Relaxed structures from a DFT study of the fcc Ir(111) / Si-terminated fluorite CoSi2(111) junction

They can include metastable forms and reference structures, such as a clean host or a free molecule. Learned potentials proposed many of the starting structures, and made any amorphous part.

The stack (28 Co, 62 Ir and 56 Si atoms), relaxed in r2SCAN under constraints:
146
Lattice="9.8736 0 0 -4.9368 8.5508 0 0 0 35" pbc="T T F"
Ir 5.696 0.219 6.5
Ir 3.038 0.877 6.5
Ir 0.38 1.535 6.5
Ir 7.595 2.193 6.5
Ir 4.937 2.85 6.5
Ir 2.279 3.508 6.5
Ir -0.38 4.166 6.5
Ir 6.836 4.824 6.5
Ir 4.177 5.481 6.5
Ir 1.519 6.139 6.5
Ir -1.139 6.797 6.5
Ir -3.798 7.455 6.5
Ir 3.418 8.112 6.5
Ir 1.519 0.439 8.712
Ir 8.734 1.096 8.712
Ir 6.076 1.754 8.712
Ir 3.418 2.412 8.712
Ir 0.76 3.07 8.712
Ir -1.899 3.727 8.712
Ir 5.317 4.385 8.712
Ir 2.658 5.043 8.712
Ir 0 5.701 8.712
Ir -2.658 6.358 8.712
Ir 4.557 7.016 8.712
Ir 1.899 7.674 8.712
Ir -0.76 8.332 8.712
Ir 9.868 0.006 10.916
Ir 7.215 0.652 10.905
Ir 4.554 1.314 10.9
Ir 1.896 1.97 10.884
Ir -0.765 2.64 10.892
Ir 6.454 3.296 10.909
Ir 3.81 3.958 10.89
Ir 1.148 4.603 10.904
Ir -1.526 5.258 10.886
Ir 5.704 5.927 10.904
Ir 3.051 6.589 10.905
Ir 0.379 7.226 10.883
Ir -2.286 7.886 10.911
Ir 5.696 0.151 13.099
Ir 3.028 0.858 13.103
Ir 0.333 1.573 13.112
Ir 7.571 2.207 13.08
Ir 4.955 2.873 13.118
Ir 2.31 3.512 13.093
Ir -0.417 4.212 13.089
Ir 6.88 4.835 13.131
Ir 4.244 5.484 13.106
Ir 1.536 6.146 13.085
Ir -1.141 6.734 13.092
Ir -3.814 7.415 13.131
Ir 3.435 8.105 13.212
Ir 1.455 0.549 15.241
Ir 6.028 1.678 15.215
Ir 0.751 3.223 15.222
Ir 2.79 4.973 15.19
Ir -0.8 8.235 15.231
Ir 8.704 1.401 15.341
Ir 3.445 2.413 15.332
Ir 1.809 7.553 15.357
Ir 4.816 6.722 15.569
Ir -1.365 5.218 15.672
Si -2.76 7.027 16.07
Si 7.384 3.277 16.276
Si 0.84 5.55 16.386
Si 4.3 4.359 16.87
Si 3.579 8.205 16.923
Si 4.87 0.902 17.145
Si 1.546 2.006 17.137
Co 6.375 5.217 17.461
Co 2.788 6.139 17.514
Co 7.134 1.341 17.593
Co -0.105 3.607 17.582
Co -0.789 7.255 17.619
Co -4.092 8.342 17.664
Co 3.564 2.498 17.971
Si 5.757 3.01 18.445
Si 1.383 7.757 18.425
Si -0.624 1.548 18.498
Si 2.041 4.138 18.484
Si -1.407 5.251 18.511
Si 4.85 6.488 18.534
Si 2.869 0.384 18.588
Si 7.072 1.242 19.934
Si -0.034 3.651 19.945
Si 6.355 4.931 19.919
Si 2.78 6.117 19.925
Si -0.703 7.293 19.963
Si -4.213 8.503 20.002
Si 3.523 2.45 20.158
Co -0.683 1.596 20.746
Co 5.685 2.895 20.733
Co 1.406 7.754 20.711
Co 2.832 0.377 20.81
Co 2.062 4.104 20.756
Co -1.432 5.277 20.773
Co 4.898 6.483 20.764
Si 4.967 0.835 21.55
Si 3.507 8.134 21.546
Si 1.405 2.035 21.561
Si 7.789 3.23 21.557
Si 4.202 4.474 21.565
Si 0.675 5.732 21.553
Si -2.849 6.896 21.56
Si 2.814 0.403 23.071
Si -0.712 1.625 23.071
Si 5.635 2.847 23.071
Si 2.109 4.068 23.071
Si -1.417 5.29 23.071
Si 4.93 6.511 23.071
Si 1.404 7.733 23.071
Co 4.93 0.811 23.854
Co 1.404 2.032 23.854
Co 7.751 3.254 23.854
Co 4.225 4.475 23.854
Co 0.698 5.697 23.854
Co -2.828 6.918 23.854
Co 3.519 8.14 23.854
Si 7.046 1.218 24.637
Si 3.519 2.439 24.637
Si -0.007 3.661 24.637
Si 6.34 4.882 24.637
Si 2.814 6.104 24.637
Si -0.712 7.326 24.637
Si -4.239 8.547 24.637
Si 4.93 0.811 26.157
Si 1.404 2.032 26.157
Si 7.751 3.254 26.157
Si 4.225 4.475 26.157
Si 0.698 5.697 26.157
Si -2.828 6.918 26.157
Si 3.519 8.14 26.157
Co 7.046 1.218 26.94
Co 3.519 2.439 26.94
Co -0.007 3.661 26.94
Co 6.34 4.882 26.94
Co 2.814 6.104 26.94
Co -0.712 7.326 26.94
Co -4.239 8.547 26.94
Si 2.814 0.403 27.723
Si -0.712 1.625 27.723
Si 5.635 2.847 27.723
Si 2.109 4.068 27.723
Si -1.417 5.29 27.723
Si 4.93 6.511 27.723
Si 1.404 7.733 27.723

One of the parted halves (65 Ir atoms), relaxed in r2SCAN with the first 26 atoms held:
65
Lattice="9.8736 0 0 -4.9368 8.5508 0 0 0 35" pbc="T T F"
Ir 5.696 0.219 6.5
Ir 3.038 0.877 6.5
Ir 0.38 1.535 6.5
Ir 7.595 2.193 6.5
Ir 4.937 2.85 6.5
Ir 2.279 3.508 6.5
Ir -0.38 4.166 6.5
Ir 6.836 4.824 6.5
Ir 4.177 5.481 6.5
Ir 1.519 6.139 6.5
Ir -1.139 6.797 6.5
Ir -3.798 7.455 6.5
Ir 3.418 8.112 6.5
Ir 1.519 0.439 8.712
Ir 8.734 1.096 8.712
Ir 6.076 1.754 8.712
Ir 3.418 2.412 8.712
Ir 0.76 3.07 8.712
Ir -1.899 3.727 8.712
Ir 5.317 4.385 8.712
Ir 2.658 5.043 8.712
Ir 0 5.701 8.712
Ir -2.658 6.358 8.712
Ir 4.557 7.016 8.712
Ir 1.899 7.674 8.712
Ir -0.76 8.332 8.712
Ir 0 0 10.913
Ir 7.216 0.658 10.913
Ir 4.558 1.315 10.913
Ir 1.899 1.973 10.912
Ir -0.759 2.631 10.913
Ir 6.456 3.289 10.913
Ir 3.797 3.947 10.913
Ir 1.139 4.604 10.913
Ir -1.519 5.262 10.912
Ir 5.696 5.92 10.913
Ir 3.038 6.578 10.913
Ir 0.38 7.235 10.913
Ir -2.279 7.893 10.913
Ir 5.698 0.22 13.123
Ir 3.04 0.877 13.123
Ir 0.381 1.535 13.123
Ir 7.597 2.192 13.124
Ir 4.938 2.85 13.123
Ir 2.28 3.508 13.124
Ir -0.379 4.166 13.123
Ir 6.837 4.824 13.123
Ir 4.179 5.481 13.124
Ir 1.52 6.139 13.123
Ir -1.138 6.797 13.123
Ir -3.797 7.455 13.124
Ir 3.419 8.112 13.124
Ir 1.521 0.437 15.284
Ir 8.737 1.095 15.284
Ir 6.079 1.753 15.284
Ir 3.421 2.411 15.285
Ir 0.762 3.068 15.284
Ir -1.897 3.726 15.284
Ir 5.32 4.384 15.284
Ir 2.661 5.042 15.284
Ir 0.002 5.7 15.284
Ir -2.655 6.358 15.284
Ir 4.559 7.015 15.285
Ir 1.901 7.673 15.284
Ir -0.757 8.331 15.284

One of the parted halves (28 Co and 56 Si atoms), relaxed in r2SCAN with the first 42 atoms held:
84
Lattice="9.8736 0 0 -4.9368 8.5508 0 0 0 35" pbc="T T F"
Si 7.816 0.627 23.415
Si 4.29 1.848 23.415
Si 0.764 3.07 23.415
Si 7.111 4.291 23.415
Si 3.585 5.513 23.415
Si 0.058 6.734 23.415
Si -3.468 7.956 23.415
Co 5.7 0.219 24.198
Co 2.174 1.441 24.198
Co -1.352 2.663 24.198
Co 4.995 3.884 24.198
Co 1.469 5.106 24.198
Co -2.057 6.327 24.198
Co 4.29 7.549 24.198
Si 0.058 1.034 24.982
Si 6.406 2.255 24.982
Si 2.879 3.477 24.982
Si -0.647 4.698 24.982
Si 5.7 5.92 24.982
Si 2.174 7.142 24.982
Si -1.352 8.363 24.982
Si 5.7 0.219 26.501
Si 2.174 1.441 26.501
Si -1.352 2.663 26.501
Si 4.995 3.884 26.501
Si 1.469 5.106 26.501
Si -2.057 6.327 26.501
Si 4.29 7.549 26.501
Co 0.058 1.034 27.284
Co 6.406 2.255 27.284
Co 2.879 3.477 27.284
Co -0.647 4.698 27.284
Co 5.7 5.92 27.284
Co 2.174 7.142 27.284
Co -1.352 8.363 27.284
Si 7.816 0.627 28.068
Si 4.29 1.848 28.068
Si 0.764 3.07 28.068
Si 7.111 4.291 28.068
Si 3.585 5.513 28.068
Si 0.058 6.734 28.068
Si -3.468 7.956 28.068
Si 5.696 0.217 17.366
Si 2.169 1.439 17.367
Si -1.356 2.66 17.366
Si 4.99 3.882 17.365
Si 1.464 5.103 17.366
Si -2.062 6.326 17.366
Si 4.285 7.547 17.367
Co 0.056 1.031 18.039
Co 6.403 2.253 18.038
Co 2.877 3.474 18.039
Co -0.649 4.696 18.038
Co 5.698 5.917 18.038
Co 2.172 7.139 18.039
Co -1.355 8.36 18.039
Si 7.814 0.624 18.816
Si 4.289 1.845 18.816
Si 0.762 3.067 18.816
Si 7.109 4.288 18.816
Si 3.583 5.51 18.816
Si 0.057 6.732 18.816
Si -3.47 7.953 18.816
Si 0.055 1.032 20.331
Si 6.402 2.254 20.33
Si 2.876 3.475 20.331
Si -0.651 4.697 20.33
Si 5.697 5.918 20.33
Si 2.171 7.14 20.33
Si -1.356 8.362 20.331
Co 7.813 0.625 21.119
Co 4.288 1.847 21.119
Co 0.761 3.068 21.119
Co 7.108 4.29 21.119
Co 3.582 5.512 21.119
Co 0.056 6.733 21.119
Co -3.47 7.954 21.119
Si 5.699 0.218 21.885
Si 2.173 1.44 21.885
Si -1.354 2.661 21.885
Si 4.994 3.883 21.885
Si 1.468 5.104 21.885
Si -2.058 6.326 21.885
Si 4.289 7.548 21.885
